Relaxed structures from a DFT study of the gas-phase reaction Hf(CH3O)(MeCp)2(CH3) + B(OH)(OSiH3)2 → Hf(OB(OSiH3)2)(MeCp)2(CH3) + CH3OH; second reactant: a molecular model of boron's hydroxyl, surface modeled: silica

They can include metastable forms and fragments. Learned potentials proposed many of the starting structures.

A free molecule (1 B, 13 C, 23 H, 1 Hf, 3 O and 2 Si atoms, singlet), relaxed in ωB97X-D3(BJ):
43
pbc="F F F"
Hf -0.684 -0.754 -0.572
C 0.122 -2.773 0.049
H -0.267 -3.618 -0.547
H -0.121 -2.983 1.105
H 1.222 -2.797 -0.04
C -2.193 1.313 1.891
H -3.114 1.649 2.395
H -1.482 0.987 2.664
H -1.756 2.175 1.367
C -2.498 0.192 0.94
C -2.923 0.321 -0.409
H -3.089 1.265 -0.93
C -3.147 -0.984 -0.937
H -3.498 -1.216 -1.942
C -2.818 -1.918 0.067
H -2.852 -3.003 -0.026
C -2.407 -1.192 1.219
H -2.062 -1.625 2.158
C 2.633 -0.132 -1.53
H 2.764 0.874 -1.106
H 3.406 -0.272 -2.301
H 2.817 -0.866 -0.731
C 1.257 -0.289 -2.116
C 0.304 0.747 -2.315
H 0.445 1.792 -2.036
C -0.863 0.181 -2.883
H -1.769 0.722 -3.154
C -0.645 -1.213 -3.029
H -1.35 -1.938 -3.436
C 0.664 -1.497 -2.562
H 1.134 -2.479 -2.542
O 0.394 0.326 0.702
B 1.175 1.325 1.131
O 2.074 1.117 2.166
Si 2.22 -0.367 2.891
H 0.929 -0.799 3.484
H 3.229 -0.213 3.967
H 2.686 -1.388 1.919
O 1.119 2.586 0.573
Si 2.038 3.884 1.028
H 1.628 5.012 0.156
H 3.482 3.607 0.824
H 1.792 4.243 2.447

The products' complex (1 B, 14 C, 27 H, 1 Hf, 4 O and 2 Si atoms, singlet), relaxed in ωB97X-D3(BJ):
49
pbc="F F F"
Hf -0.661 -1.237 -0.307
C -0.081 -3.091 0.856
H -0.236 -2.952 1.94
H -0.656 -3.987 0.563
H 0.986 -3.331 0.709
C 2.048 0.323 -2.007
H 2.741 0.063 -1.193
H 2.637 0.419 -2.933
H 1.598 1.3 -1.788
C 0.989 -0.729 -2.17
C 1.124 -2.105 -1.873
H 2.008 -2.575 -1.441
C -0.088 -2.765 -2.217
H -0.291 -3.829 -2.1
C -0.98 -1.793 -2.72
H -1.994 -1.975 -3.073
C -0.329 -0.528 -2.661
H -0.751 0.437 -2.942
C -1.725 -0.179 2.861
H -1.018 -0.947 3.21
H -2.538 -0.106 3.601
H -1.198 0.787 2.847
C -2.266 -0.509 1.498
C -2.708 -1.78 1.048
H -2.717 -2.694 1.64
C -3.119 -1.662 -0.304
H -3.508 -2.469 -0.925
C -2.941 -0.309 -0.695
H -3.157 0.121 -1.672
C -2.419 0.397 0.415
H -2.145 1.452 0.417
C -0.226 3.773 -1.977
H 0.852 3.702 -2.217
H -0.776 3.92 -2.919
H -0.383 4.666 -1.344
O -0.716 2.592 -1.368
O 0.586 0.013 0.625
H -0.207 2.45 -0.554
B 1.287 0.994 1.191
O 1 2.33 0.933
Si 1.828 3.615 1.582
H 3.253 3.584 1.171
H 1.723 3.619 3.061
H 1.18 4.831 1.033
O 2.335 0.738 2.056
Si 2.797 -0.808 2.441
H 3.16 -1.566 1.217
H 1.715 -1.513 3.169
H 3.988 -0.684 3.316

The reactants' complex (1 B, 14 C, 27 H, 1 Hf, 4 O and 2 Si atoms, singlet), relaxed in ωB97X-D3(BJ):
49
pbc="F F F"
Hf 1.096 0.834 0.289
C 0.807 -1.246 1.142
H 1.58 -1.524 1.878
H 0.833 -2.008 0.344
H -0.167 -1.334 1.653
C 1.809 -1.141 -2.516
H 1.674 -0.732 -3.527
H 0.818 -1.44 -2.139
H 2.424 -2.05 -2.596
C 2.466 -0.135 -1.609
C 2.477 1.278 -1.761
H 2.024 1.834 -2.582
C 3.167 1.848 -0.662
H 3.35 2.91 -0.501
C 3.589 0.787 0.18
H 4.158 0.883 1.104
C 3.161 -0.429 -0.409
H 3.33 -1.427 -0.008
C -1.616 3.118 0.556
H -1.311 3.539 -0.414
H -2.114 3.916 1.131
H -2.353 2.324 0.37
C -0.434 2.59 1.316
C -0.429 1.483 2.194
H -1.282 0.834 2.393
C 0.878 1.348 2.747
H 1.192 0.585 3.458
C 1.686 2.363 2.198
H 2.738 2.538 2.42
C 0.888 3.11 1.283
H 1.213 3.974 0.702
C -0.869 0.909 -2.326
H -1.631 1.704 -2.417
H -1.324 -0.046 -2.642
H -0.048 1.142 -3.026
O -0.413 0.817 -1.005
O -2.447 -0.481 0.243
H -1.75 0.036 -0.223
B -2.404 -1.804 -0.062
O -1.641 -2.287 -1.099
Si -1.359 -3.879 -1.445
H -0.388 -3.895 -2.567
H -0.772 -4.58 -0.276
H -2.606 -4.564 -1.866
O -3.152 -2.691 0.681
Si -4.016 -2.319 2.042
H -5.137 -1.399 1.725
H -4.557 -3.597 2.563
H -3.138 -1.698 3.066
